Relaxed structures from a DFT study of interstitial C next to interstitial C in C (Fd-3m)

They can include metastable forms and reference structures, such as a clean host or a free molecule. Learned potentials proposed many of the starting structures, and made any amorphous part.

A periodic cell (C258, charge +1, net moment 1 μB), relaxed in r2SCAN:
258
Lattice="-7.1201 7.1201 7.1201 7.1201 -7.1201 7.1201 7.1201 7.1201 -7.1201" pbc="T T T"
C 7.118 5.351 -5.345
C 6.231 4.465 -4.459
C 6.227 8.005 -4.456
C 4.452 6.233 -4.44
C 7.125 3.587 -3.587
C 5.345 5.345 -3.556
C 5.332 8.884 -3.575
C 3.57 3.553 -3.548
C 3.564 7.112 -3.537
C 2.68 2.662 -2.658
C 4.46 4.452 -2.661
C 8.024 4.486 -2.701
C 6.234 6.236 -2.669
C 4.451 8.003 -2.665
C 2.695 6.218 -2.621
C 7.202 1.92 -1.866
C 1.79 3.54 -1.752
C 5.356 3.568 -1.784
C 8.948 3.637 -1.834
C 3.58 5.336 -1.753
C 7.129 5.352 -1.786
C 5.345 7.121 -1.775
C 3.556 8.89 -1.776
C 1.79 7.114 -1.745
C 8.096 2.787 -0.997
C 0.896 2.658 -0.877
C 4.484 2.671 -0.885
C 2.684 4.441 -0.873
C 6.245 4.456 -0.889
C 0.894 6.223 -0.867
C 4.463 6.228 -0.877
C 2.674 8.005 -0.874
C 4.445 9.779 -0.898
C 2.614 11.526 -0.907
C 6.634 1.236 -0.722
C 8.93 1.784 -0.221
C 7.858 0.736 -0.056
C 10.684 0.019 -0.009
C 1.784 1.771 0.005
C 10.667 3.543 -0.017
C 0.002 3.551 0.008
C 3.576 3.555 0.011
C 7.158 3.584 -0.001
C 1.788 5.333 0.013
C 5.352 5.342 0.005
C -0.004 7.115 0.014
C 3.568 7.12 0.008
C 1.774 8.895 0.008
C -0.009 10.684 0.009
C 3.538 10.661 -0.01
C 1.764 12.452 -0.006
C 5.4 1.872 0.065
C 9.784 -0.875 0.919
C 13.347 -0.884 0.89
C 0.892 0.889 0.891
C 4.489 0.884 0.905
C 11.565 0.886 0.884
C 9.747 2.615 0.861
C 2.681 2.663 0.893
C 0.894 4.443 0.894
C 4.461 4.452 0.9
C 8.016 4.456 0.888
C 2.676 6.228 0.895
C 6.236 6.233 0.887
C 0.887 8.008 0.895
C 4.459 8.014 0.887
C -0.897 9.795 0.896
C 2.665 9.786 0.886
C 0.883 11.575 0.89
C 6.256 2.708 0.962
C 6.58 -0.574 1.327
C 7.651 0.515 1.295
C 3.569 -1.767 1.773
C 10.683 -1.773 1.797
C 1.78 0.005 1.779
C 12.458 -0.001 1.779
C 10.651 1.75 1.766
C -0.001 1.777 1.779
C 3.569 1.781 1.787
C 8.877 3.526 1.765
C 1.786 3.555 1.78
C 5.348 3.585 1.817
C -0.004 5.331 1.776
C 3.568 5.342 1.78
C 7.117 5.344 1.777
C 1.783 7.122 1.777
C 5.351 7.124 1.772
C -0.002 8.904 1.778
C 3.57 8.906 1.769
C -1.783 10.686 1.784
C 1.783 10.69 1.77
C 7.19 -1.782 1.932
C 8.885 -0.075 1.918
C 5.34 0.07 1.944
C 7.059 1.764 1.925
C 11.548 2.645 2.649
C -0.901 4.423 2.644
C 9.769 4.423 2.649
C 2.68 -2.655 2.659
C 6.236 -2.667 2.706
C 9.8 -2.674 2.696
C 0.892 -0.877 2.663
C 4.452 -0.884 2.707
C 2.673 0.892 2.675
C 9.776 0.874 2.702
C 0.893 2.669 2.669
C 4.447 2.682 2.698
C 8.001 2.655 2.706
C 2.673 4.45 2.666
C 6.231 4.463 2.689
C 0.888 6.229 2.664
C 4.465 6.235 2.658
C 7.995 6.229 2.656
C -0.895 8.01 2.663
C 2.685 8.017 2.652
C -2.672 9.788 2.675
C 0.896 9.804 2.653
C 8.081 -0.964 2.845
C 6.168 0.959 2.846
C 1.785 -1.756 3.544
C 10.657 3.526 3.534
C -0.004 3.556 3.55
C -1.801 5.292 3.51
C 1.789 5.343 3.544
C 8.863 5.324 3.53
C -0.012 7.126 3.547
C 3.587 7.126 3.53
C 1.8 8.917 3.526
C 7.128 -3.567 3.584
C 5.344 -1.777 3.59
C 0 0.005 3.558
C 3.551 0.01 3.584
C 1.78 1.786 3.564
C 8.893 1.768 3.589
C 3.554 3.57 3.57
C 7.107 3.562 3.583
C 5.343 5.351 3.567
C -1.779 8.892 3.555
C 8.941 -1.82 3.659
C 7.121 -0.004 3.667
C 5.3 1.819 3.657
C -0.897 2.652 4.425
C -2.707 4.405 4.405
C 0.899 4.465 4.446
C -0.917 6.168 4.376
C 2.704 6.232 4.402
C -2.703 7.989 4.42
C 0.917 8.036 4.409
C 4.483 8.02 4.417
C -0.884 9.821 4.417
C 2.7 9.816 4.415
C 6.239 -4.452 4.456
C 4.458 -2.663 4.458
C 8.024 -2.696 4.499
C 2.668 -0.877 4.457
C 6.227 -0.894 4.503
C 0.89 0.896 4.451
C 4.424 0.903 4.498
C 8.011 0.888 4.504
C 2.664 2.68 4.461
C 6.215 2.691 4.499
C 9.777 2.652 4.456
C 7.99 4.443 4.453
C 4.451 4.459 4.458
C 6.23 6.236 4.452
C -1.983 6.924 5.202
C 7.123 -5.344 5.345
C 5.35 -3.556 5.344
C 3.571 -1.763 5.346
C 1.777 0.009 5.345
C -0.003 1.785 5.336
C -1.792 3.524 5.292
C 8.865 3.531 5.343
C 1.775 3.577 5.346
C -3.689 5.252 5.262
C 7.112 5.342 5.344
C -0.002 5.361 5.313
C 3.565 5.35 5.335
C 1.87 7.139 5.25
C 5.347 7.127 5.335
C -3.547 8.882 5.348
C 3.619 8.92 5.284
C 7.125 -1.792 5.375
C 5.33 0.004 5.375
C 3.541 1.79 5.367
C 7.108 1.781 5.375
C 5.333 3.577 5.366
C -2.875 6.084 6.098
C 2.761 8.038 6.121
C 6.232 -6.231 6.229
C 4.465 -4.447 6.217
C 6.233 -2.676 6.245
C 2.688 -2.645 6.217
C 0.892 -0.882 6.229
C 4.447 -0.884 6.244
C -0.887 0.895 6.229
C 2.658 0.901 6.243
C 0.884 2.688 6.232
C 4.439 2.682 6.248
C 7.992 2.661 6.245
C -0.907 4.406 6.16
C 2.666 4.472 6.234
C 6.222 4.46 6.244
C 4.45 6.237 6.229
C 8.001 6.229 6.229
C 1.03 6.371 6.227
C -4.453 8 6.227
C 6.221 0.891 6.253
C -1.173 7.232 6.253
C -1.936 5.231 6.948
C 7.118 -7.119 7.12
C 5.342 -5.342 7.115
C 1.785 -1.771 7.116
C 5.332 -1.788 7.126
C 0.001 0.006 7.117
C 3.552 0.005 7.128
C -1.777 1.784 7.116
C 1.771 1.793 7.126
C 5.331 1.786 7.134
C -0.014 3.584 7.121
C 3.552 3.575 7.131
C 5.336 5.349 7.127
C 1.79 5.389 7.132
C -3.584 7.084 7.094
C -1.102 6.306 7.233
C 6.228 -4.461 8.006
C 4.436 -2.689 8.002
C 2.663 -0.888 8.007
C 6.223 -0.897 8.014
C 0.885 0.899 8.007
C 4.441 0.894 8.015
C -0.887 2.683 8.007
C 2.663 2.683 8.016
C -2.686 4.441 7.997
C 0.882 4.492 8.026
C 4.445 4.459 8.019
C -4.457 6.228 8.008
C 5.328 -3.584 8.884
C 3.543 -1.797 8.885
C 1.768 0.002 8.892
C 5.33 -0.005 8.896
C 0.005 1.789 8.897
C 3.552 1.784 8.902
C -1.768 3.575 8.893
C 1.78 3.574 8.909
C 4.432 -0.906 9.768
C -0.88 0.897 9.78
C 2.654 0.889 9.777
C -2.656 2.683 9.777
C 0.892 2.677 9.796
C 3.524 -0.014 10.647
C -0.002 0.003 10.675
C -1.759 1.787 10.663
C 1.781 1.779 10.683
C -3.542 3.577 10.661
C 2.613 -0.917 11.524
C 0.886 0.89 11.568
C 1.766 -0.009 12.448

A periodic cell (C258, charge +1, net moment 1 μB), relaxed in HSE06:
258
Lattice="-7.0907 7.0907 7.0907 7.0907 -7.0907 7.0907 7.0907 7.0907 -7.0907" pbc="T T T"
C 5.326 7.084 -5.319
C 6.205 4.425 -4.425
C 4.445 6.199 -4.423
C 7.977 6.201 -4.434
C 6.21 7.966 -4.44
C 5.323 8.843 -3.56
C 3.549 3.539 -3.54
C 7.092 3.54 -3.538
C 5.325 5.312 -3.539
C 3.574 7.086 -3.521
C 9.758 2.666 -2.659
C 4.438 4.426 -2.652
C 7.985 4.437 -2.658
C 6.21 6.201 -2.657
C 4.444 7.965 -2.652
C 6.209 2.652 -2.639
C 2.68 6.2 -2.638
C 10.651 1.784 -1.776
C 1.776 3.541 -1.771
C 5.327 3.544 -1.766
C 8.894 3.575 -1.772
C 3.556 5.313 -1.761
C 7.096 5.321 -1.773
C 1.778 7.084 -1.76
C 5.324 7.086 -1.768
C 3.537 8.842 -1.774
C 7.162 1.831 -1.745
C 9.78 0.907 -0.878
C 4.456 2.653 -0.88
C 8.039 2.716 -0.873
C 2.666 4.425 -0.882
C 6.212 4.439 -0.882
C 0.888 6.199 -0.881
C 4.435 6.201 -0.88
C 2.653 7.964 -0.879
C 6.203 7.974 -0.889
C 4.41 9.718 -0.899
C 2.568 11.454 -0.913
C 6.494 1.104 -0.643
C 10.654 0.005 0.005
C 1.768 1.768 -0.005
C 8.953 1.841 0.026
C 3.553 3.539 0.004
C 7.111 3.577 0.013
C 1.775 5.312 0.003
C 5.318 5.321 0.002
C -0.004 7.084 0.003
C 3.542 7.085 0.005
C 1.751 8.842 0.004
C 5.31 8.856 -0.005
C 3.482 10.579 -0.014
C 1.741 12.388 -0.009
C 5.365 1.855 0.083
C 7.384 0.187 0.187
C 9.78 -0.877 0.907
C 0.885 0.882 0.882
C 4.46 0.89 0.89
C 11.538 0.886 0.885
C 2.663 2.653 0.883
C 6.233 2.722 0.949
C 9.803 2.701 0.892
C 0.889 4.427 0.884
C 4.433 4.436 0.893
C 7.985 4.453 0.888
C 2.655 6.201 0.892
C 6.197 6.209 0.881
C 0.874 7.965 0.892
C 4.425 7.974 0.887
C 2.627 9.72 0.885
C 0.87 11.512 0.889
C -0.887 13.29 0.887
C 8.17 1.007 1.006
C 6.494 -0.643 1.104
C 10.651 -1.776 1.783
C 7.162 -1.745 1.831
C 1.768 -0.005 1.768
C 8.953 0.026 1.84
C 0.003 1.767 1.767
C 3.548 1.77 1.77
C 7.142 1.831 1.831
C 10.664 1.775 1.775
C 1.775 3.542 1.771
C 5.322 3.576 1.803
C 8.874 3.563 1.771
C -0.003 5.311 1.768
C 3.542 5.32 1.777
C 7.077 5.33 1.765
C 1.765 7.087 1.779
C 5.312 7.094 1.77
C -0.007 8.857 1.778
C 3.536 8.859 1.772
C -1.774 10.629 1.779
C 1.763 10.629 1.773
C -0.004 12.402 1.776
C 5.365 0.083 1.855
C 11.532 2.644 2.644
C -0.891 4.401 2.628
C 9.738 4.433 2.641
C 7.947 6.209 2.635
C 9.758 -2.659 2.666
C 6.209 -2.639 2.652
C 4.456 -0.88 2.652
C 8.039 -0.872 2.716
C 2.663 0.883 2.653
C 6.233 0.949 2.722
C 9.803 0.893 2.701
C 0.89 2.654 2.654
C 4.434 2.669 2.669
C 7.997 2.693 2.693
C 2.656 4.433 2.662
C 6.198 4.452 2.674
C 0.878 6.2 2.665
C 4.427 6.209 2.661
C -0.896 7.97 2.661
C 2.655 7.975 2.664
C 6.196 7.983 2.652
C -2.662 9.743 2.664
C 0.881 9.744 2.665
C 3.549 -3.54 3.539
C 7.092 -3.538 3.539
C 1.776 -1.77 3.54
C 5.327 -1.766 3.543
C 0.003 -0.004 3.543
C 3.553 0.004 3.539
C 1.775 1.772 3.542
C -0.004 3.536 3.535
C 10.615 3.511 3.511
C 3.541 3.55 3.55
C -1.802 5.255 3.482
C 8.809 5.312 3.503
C 3.544 7.094 3.547
C 7.076 7.096 3.536
C 1.771 8.862 3.55
C 8.894 -1.771 3.575
C 7.111 0.013 3.577
C 5.322 1.803 3.576
C 8.874 1.771 3.563
C 7.08 3.561 3.56
C 1.768 5.322 3.551
C 5.312 5.329 3.553
C -0.026 7.084 3.551
C -1.779 8.843 3.552
C -0.935 6.122 4.349
C 6.205 -4.425 4.425
C 4.438 -2.652 4.426
C 7.985 -2.658 4.436
C 2.666 -0.882 4.425
C 6.212 -0.882 4.439
C 0.889 0.884 4.427
C 4.433 0.893 4.436
C -0.891 2.628 4.401
C 9.738 2.641 4.433
C 2.656 2.662 4.433
C -2.711 4.373 4.373
C 0.882 4.434 4.434
C 4.428 4.437 4.437
C 7.948 4.429 4.429
C 2.663 6.209 4.436
C 6.195 6.211 4.432
C -2.732 7.949 4.373
C 4.434 7.984 4.428
C -4.432 9.745 4.433
C 7.985 0.888 4.453
C 6.198 2.674 4.452
C 0.887 7.978 4.452
C -2.063 6.847 5.1
C -3.739 5.198 5.197
C 5.325 -3.539 5.312
C 3.556 -1.76 5.312
C 7.096 -1.773 5.321
C 1.775 0.004 5.312
C 5.318 0.003 5.321
C -0.003 1.768 5.311
C 3.542 1.777 5.32
C 7.077 1.765 5.33
C -1.802 3.482 5.255
C 8.809 3.504 5.312
C 1.768 3.551 5.321
C 5.312 3.553 5.329
C -0.029 5.314 5.314
C 3.546 5.322 5.322
C 7.074 5.319 5.319
C 1.793 7.105 5.328
C 5.317 7.096 5.317
C -3.547 8.843 5.317
C -2.953 6.017 6.017
C -0.935 4.349 6.121
C 4.445 -4.422 6.199
C 7.977 -4.433 6.201
C 6.21 -2.657 6.201
C 2.68 -2.638 6.2
C 0.888 -0.881 6.199
C 4.435 -0.88 6.201
C 2.655 0.892 6.2
C 6.197 0.881 6.209
C 7.947 2.635 6.209
C 0.878 2.665 6.2
C 4.427 2.661 6.208
C 2.663 4.436 6.209
C 6.195 4.432 6.211
C 4.436 6.207 6.206
C 7.958 6.2 6.199
C -1.33 7.125 6.17
C -4.454 7.967 6.19
C 0.939 6.25 6.25
C -2.063 5.1 6.847
C -3.599 7.045 7.045
C 5.326 -5.319 7.084
C 3.574 -3.521 7.086
C 7.094 -3.547 7.086
C 1.778 -1.76 7.083
C 5.324 -1.767 7.086
C -0.004 0.004 7.084
C 3.542 0.005 7.085
C 1.765 1.779 7.086
C 5.312 1.771 7.094
C 3.544 3.547 7.094
C 7.076 3.536 7.096
C -0.026 3.552 7.084
C 1.793 5.328 7.105
C 5.317 5.317 7.095
C -1.33 6.171 7.125
C 7.086 7.089 7.088
C -2.732 4.373 7.949
C 6.21 -4.439 7.965
C 4.444 -2.652 7.965
C 2.653 -0.879 7.964
C 6.203 -0.889 7.974
C 0.874 0.892 7.965
C 4.425 0.887 7.974
C -0.896 2.661 7.97
C 2.655 2.664 7.974
C 6.196 2.652 7.983
C 4.434 4.428 7.983
C 0.887 4.452 7.978
C -4.454 6.19 7.967
C 5.323 -3.56 8.843
C 3.537 -1.774 8.842
C 1.751 0.004 8.842
C -1.779 3.552 8.843
C -3.547 5.317 8.843
C 5.31 -0.005 8.856
C -0.007 1.778 8.856
C 3.536 1.772 8.858
C 1.771 3.55 8.862
C 4.41 -0.899 9.718
C 2.627 0.885 9.719
C -2.662 2.665 9.742
C 0.881 2.665 9.744
C -4.432 4.433 9.745
C 3.482 -0.014 10.579
C -1.774 1.78 10.629
C 1.763 1.773 10.628
C 2.568 -0.912 11.454
C 0.87 0.889 11.511
C 1.741 -0.009 12.387
C -0.004 1.776 12.402
C -0.887 0.887 13.29

A periodic cell (C258), relaxed in HSE06:
258
Lattice="-7.0907 7.0907 7.0907 7.0907 -7.0907 7.0907 7.0907 7.0907 -7.0907" pbc="T T T"
C 7.089 5.329 -5.323
C 6.205 4.446 -4.44
C 4.433 6.207 -4.423
C 6.202 7.971 -4.439
C 7.095 3.57 -3.57
C 5.31 8.846 -3.563
C 3.555 3.538 -3.533
C 5.322 5.323 -3.542
C 3.549 7.083 -3.524
C 4.442 4.433 -2.65
C 7.99 4.466 -2.689
C 6.208 6.21 -2.658
C 4.433 7.97 -2.655
C 2.672 2.649 -2.645
C 2.684 6.193 -2.611
C 7.166 1.901 -1.851
C 5.334 3.553 -1.775
C 8.908 3.619 -1.825
C 7.099 5.329 -1.778
C 5.323 7.092 -1.769
C 3.542 8.853 -1.77
C 1.784 3.525 -1.745
C 3.566 5.314 -1.746
C 1.782 7.085 -1.738
C 8.056 2.771 -0.99
C 0.894 2.646 -0.873
C 4.47 2.661 -0.875
C 2.674 4.423 -0.869
C 6.219 4.438 -0.885
C 0.891 6.198 -0.863
C 4.445 6.203 -0.874
C 2.663 7.973 -0.871
C 4.429 9.739 -0.897
C 2.603 11.477 -0.905
C 6.583 1.233 -0.701
C 8.889 1.777 -0.216
C 7.818 0.73 -0.062
C 0 0.001 0
C 10.635 0.018 -0.01
C 1.781 1.763 0.005
C 12.41 1.769 -0.006
C 0.003 3.535 0.007
C 3.564 3.54 0.011
C 10.622 3.528 -0.016
C 7.127 3.569 0.003
C 1.781 5.311 0.012
C 5.33 5.321 0.005
C -0.004 7.086 0.014
C 3.554 7.091 0.008
C 1.767 8.858 0.008
C -0.008 10.641 0.01
C 3.524 10.617 -0.01
C 1.761 12.401 -0.006
C 5.394 1.876 0.074
C 9.738 -0.87 0.913
C 13.292 -0.88 0.886
C 0.891 0.885 0.886
C 4.482 0.886 0.904
C 11.516 0.882 0.879
C 9.704 2.604 0.856
C 2.673 2.652 0.89
C 0.891 4.424 0.889
C 4.444 4.436 0.898
C 7.984 4.439 0.885
C 2.665 6.204 0.891
C 6.21 6.209 0.883
C 0.883 7.974 0.891
C 4.441 7.982 0.883
C 2.654 9.745 0.881
C -0.893 9.755 0.893
C 0.881 11.528 0.886
C 6.227 2.71 0.968
C 6.536 -0.566 1.325
C 7.612 0.512 1.289
C 3.558 -1.757 1.764
C 10.636 -1.765 1.788
C 1.776 0.005 1.77
C 12.406 -0.001 1.77
C 10.606 1.742 1.758
C 0.001 1.768 1.77
C 3.56 1.775 1.781
C 1.78 3.54 1.772
C 8.84 3.512 1.758
C 5.327 3.577 1.816
C -0.003 5.307 1.767
C 3.554 5.321 1.773
C 7.087 5.324 1.771
C 1.775 7.091 1.77
C 5.33 7.096 1.765
C -0.002 8.867 1.771
C 3.555 8.87 1.762
C -1.777 10.641 1.778
C 1.777 10.646 1.763
C 7.155 -1.768 1.92
C 8.844 -0.073 1.908
C 5.325 0.079 1.947
C 7.027 1.762 1.919
C 2.67 -2.643 2.647
C 11.5 2.632 2.636
C -0.897 4.4 2.63
C 9.729 4.405 2.637
C 4.448 6.211 2.647
C 7.962 6.204 2.645
C 2.673 7.984 2.641
C 0.892 9.763 2.643
C 6.21 -2.654 2.693
C 9.758 -2.662 2.684
C 0.89 -0.873 2.651
C 4.434 -0.876 2.697
C 2.665 0.89 2.664
C 9.734 0.871 2.689
C 7.968 2.645 2.696
C 0.89 2.656 2.656
C 4.43 2.675 2.69
C 2.662 4.432 2.655
C 6.205 4.45 2.682
C 0.885 6.203 2.652
C -0.891 7.975 2.653
C -2.66 9.746 2.665
C 8.043 -0.957 2.831
C 6.141 0.96 2.841
C 3.563 -3.528 3.527
C 1.779 -1.749 3.529
C 0.001 0.005 3.543
C 1.774 1.778 3.548
C -0.002 3.539 3.532
C 10.614 3.51 3.518
C -1.789 5.265 3.491
C 1.781 5.32 3.528
C 8.827 5.302 3.515
C -0.012 7.091 3.532
C 3.573 7.097 3.515
C -1.772 8.852 3.544
C 1.79 8.879 3.514
C 7.097 -3.551 3.568
C 5.321 -1.769 3.575
C 8.903 -1.812 3.643
C 3.537 0.01 3.57
C 7.091 -0.001 3.65
C 5.279 1.818 3.648
C 8.856 1.761 3.575
C 7.078 3.55 3.57
C 3.54 3.557 3.557
C 5.322 5.332 3.555
C 6.214 -4.433 4.437
C 4.439 -2.652 4.44
C 2.657 -0.874 4.439
C 0.887 0.892 4.432
C -0.893 2.638 4.402
C 9.737 2.641 4.437
C 2.653 2.67 4.443
C -2.694 4.384 4.383
C 0.893 4.443 4.422
C 4.432 4.442 4.442
C 7.958 4.426 4.435
C -0.914 6.138 4.355
C 2.694 6.206 4.382
C 6.205 6.212 4.435
C -2.687 7.947 4.408
C 0.91 7.998 4.393
C 4.463 7.987 4.398
C -0.88 9.777 4.401
C 2.686 9.775 4.397
C 7.991 -2.685 4.48
C 6.201 -0.89 4.484
C 4.406 0.901 4.481
C 7.978 0.885 4.486
C 6.189 2.684 4.484
C -3.676 5.225 5.234
C -1.964 6.878 5.175
C 1.863 7.108 5.229
C 7.095 -5.322 5.323
C 5.328 -3.541 5.322
C 3.555 -1.757 5.324
C 1.769 0.009 5.324
C -0.002 1.778 5.313
C 3.526 1.784 5.346
C -1.781 3.506 5.266
C 8.828 3.516 5.321
C 1.767 3.562 5.322
C 5.311 3.566 5.347
C 0.009 5.342 5.293
C 3.549 5.329 5.312
C 7.084 5.321 5.323
C 5.324 7.098 5.314
C -3.526 8.844 5.329
C 3.602 8.884 5.263
C 7.095 -1.784 5.352
C 5.307 0.004 5.352
C 7.078 1.775 5.353
C -0.905 4.387 6.132
C -2.857 6.048 6.063
C 2.745 8.003 6.096
C 6.206 -6.205 6.204
C 4.445 -4.429 6.191
C 6.208 -2.665 6.218
C 2.676 -2.635 6.192
C 0.888 -0.878 6.204
C 4.428 -0.881 6.219
C -0.883 0.891 6.202
C 2.647 0.897 6.218
C 6.195 0.887 6.228
C 7.959 2.65 6.22
C 0.88 2.677 6.206
C 4.42 2.672 6.223
C 6.197 4.444 6.22
C 2.653 4.455 6.208
C 4.43 6.212 6.204
C 7.971 6.204 6.203
C 1.015 6.34 6.186
C -4.428 7.965 6.204
C -1.177 7.172 6.257
C -1.925 5.2 6.907
C 1.778 -1.764 7.088
C 5.31 -1.782 7.096
C 0.002 0.007 7.088
C 3.537 0.005 7.099
C -1.769 1.778 7.086
C 1.763 1.786 7.096
C 5.308 1.779 7.105
C -0.015 3.57 7.087
C 3.536 3.562 7.101
C 5.314 5.328 7.098
C 1.777 5.37 7.097
C -3.555 7.055 7.064
C -1.111 6.296 7.189
C 6.203 -4.445 7.971
C 4.417 -2.679 7.968
C 2.652 -0.885 7.974
C 6.198 -0.895 7.981
C 0.882 0.895 7.974
C 4.423 0.89 7.983
C -0.883 2.674 7.973
C 2.651 2.673 7.983
C -2.675 4.424 7.957
C 4.425 4.441 7.986
C 0.874 4.479 7.99
C -4.433 6.204 7.973
C 5.306 -3.572 8.845
C 3.529 -1.789 8.849
C 1.761 0.003 8.855
C 5.309 -0.006 8.86
C 0.005 1.783 8.86
C 3.537 1.777 8.866
C -1.762 3.563 8.854
C 1.77 3.563 8.87
C 4.415 -0.905 9.728
C -0.876 0.895 9.74
C 2.644 0.884 9.738
C -2.645 2.673 9.736
C 0.889 2.667 9.755
C -0.001 0.004 10.632
C 3.512 -0.015 10.604
C -1.752 1.781 10.619
C 1.776 1.772 10.639
C 2.604 -0.915 11.475
C 0.885 0.886 11.521
C 1.763 -0.009 12.397
